Relaxed structures: HfNb2AlC2

One point defect at a time was put into HfNb2AlC2: Hf vacancy; O interstitial. The perfect cell has 48 atoms. Its lattice was held, and the atoms relaxed.

A neutral Hf vacancy in HfNb2AlC2 (P63/mmc), 48-atom cell, relaxed in r2SCAN:
{"group": "P-3m1", "cell": {"a": 6.328, "c": 19.219}, "sites": [["Al", "2c", 0, 0, 0.2492], ["Al", "6i", 0.0077, 0.5038, 0.2494], ["C", "2d", "1/3", "2/3", 0.071], ["C", "2d", "1/3", "2/3", 0.4272], ["C", "6i", 0.167, 0.334, 0.573], ["C", "6i", 0.1712, 0.3424, 0.924], ["Hf", "1b", 0, 0, 0.5], ["Hf", "3e", 0, 0.5, 0], ["Hf", "3f", 0, 0.5, 0.5], ["Nb", "2d", "1/3", "2/3", 0.6359], ["Nb", "2d", "1/3", "2/3", 0.8638], ["Nb", "6i", 0.1636, 0.3272, 0.1313], ["Nb", "6i", 0.1666, 0.3332, 0.3652]]}

A neutral Hf vacancy in HfNb2AlC2 (P63/mmc), 48-atom cell, relaxed in PBEsol:
{"group": "P-3m1", "cell": {"a": 6.289, "c": 19.114}, "sites": [["Al", "2c", 0, 0, 0.2492], ["Al", "6i", 0.0061, 0.5031, 0.2493], ["C", "2d", "1/3", "2/3", 0.0712], ["C", "2d", "1/3", "2/3", 0.4271], ["C", "6i", 0.167, 0.3339, 0.5731], ["C", "6i", 0.1702, 0.3405, 0.9245], ["Hf", "1b", 0, 0, 0.5], ["Hf", "3e", 0, 0.5, 0], ["Hf", "3f", 0, 0.5, 0.5], ["Nb", "2d", "1/3", "2/3", 0.6354], ["Nb", "2d", "1/3", "2/3", 0.8645], ["Nb", "6i", 0.164, 0.328, 0.1313], ["Nb", "6i", 0.1666, 0.3333, 0.3655]]}

A neutral O interstitial in HfNb2AlC2 (P63/mmc), 48-atom cell, relaxed in r2SCAN:
{"group": "P3m1", "cell": {"a": 6.328, "c": 19.219}, "sites": [["Al", "1c", "2/3", "1/3", 0.249], ["Al", "1c", "2/3", "1/3", 0.7504], ["Al", "3d", 0.1666, 0.3331, 0.7504], ["Al", "3d", 0.1666, 0.3333, 0.2484], ["C", "1a", 0, 0, 0.0721], ["C", "1a", 0, 0, 0.4333], ["C", "1b", "1/3", "2/3", 0.5743], ["C", "1b", "1/3", "2/3", 0.9265], ["C", "3d", 0.0005, 0.5002, 0.0717], ["C", "3d", 0.3332, 0.1666, 0.574], ["C", "3d", 0.3334, 0.1667, 0.9266], ["C", "3d", 0.5006, 0.0013, 0.4282], ["Hf", "1c", "2/3", "1/3", 0.5025], ["Hf", "1c", "2/3", "1/3", 0.9987], ["Hf", "3d", 0.1666, 0.3332, 0.9989], ["Hf", "3d", 0.1672, 0.3344, 0.5016], ["Nb", "1a", 0, 0, 0.6367], ["Nb", "1a", 0, 0, 0.8646], ["Nb", "1b", "1/3", "2/3", 0.1334], ["Nb", "1b", "1/3", "2/3", 0.3637], ["Nb", "3d", 0.0001, 0.5, 0.8646], ["Nb", "3d", 0.3316, 0.1658, 0.3666], ["Nb", "3d", 0.3347, 0.1673, 0.1332], ["Nb", "3d", 0.5, 0, 0.6366], ["O", "1a", 0, 0, 0.3005]]}

A neutral O interstitial in HfNb2AlC2 (P63/mmc), 48-atom cell, relaxed in PBEsol:
{"group": "P3m1", "cell": {"a": 6.289, "c": 19.114}, "sites": [["Al", "1c", "2/3", "1/3", 0.249], ["Al", "1c", "2/3", "1/3", 0.7504], ["Al", "3d", 0.1665, 0.3331, 0.7504], ["Al", "3d", 0.1681, 0.3361, 0.2481], ["C", "1a", 0, 0, 0.0723], ["C", "1a", 0, 0, 0.4332], ["C", "1b", "1/3", "2/3", 0.5745], ["C", "1b", "1/3", "2/3", 0.9264], ["C", "3d", 0.0003, 0.5001, 0.0717], ["C", "3d", 0.3332, 0.1666, 0.5741], ["C", "3d", 0.3334, 0.1667, 0.9265], ["C", "3d", 0.5004, 0.0008, 0.428], ["Hf", "1c", "2/3", "1/3", 0.5024], ["Hf", "1c", "2/3", "1/3", 0.9987], ["Hf", "3d", 0.1666, 0.3332, 0.9989], ["Hf", "3d", 0.1673, 0.3345, 0.5016], ["Nb", "1a", 0, 0, 0.6363], ["Nb", "1a", 0, 0, 0.8649], ["Nb", "1b", "1/3", "2/3", 0.1328], ["Nb", "1b", "1/3", "2/3", 0.3646], ["Nb", "3d", 0.0001, 0.5, 0.8649], ["Nb", "3d", 0.3309, 0.1654, 0.3668], ["Nb", "3d", 0.3346, 0.1673, 0.133], ["Nb", "3d", 0.5001, 0.0001, 0.6363], ["O", "1a", 0, 0, 0.3013]]}
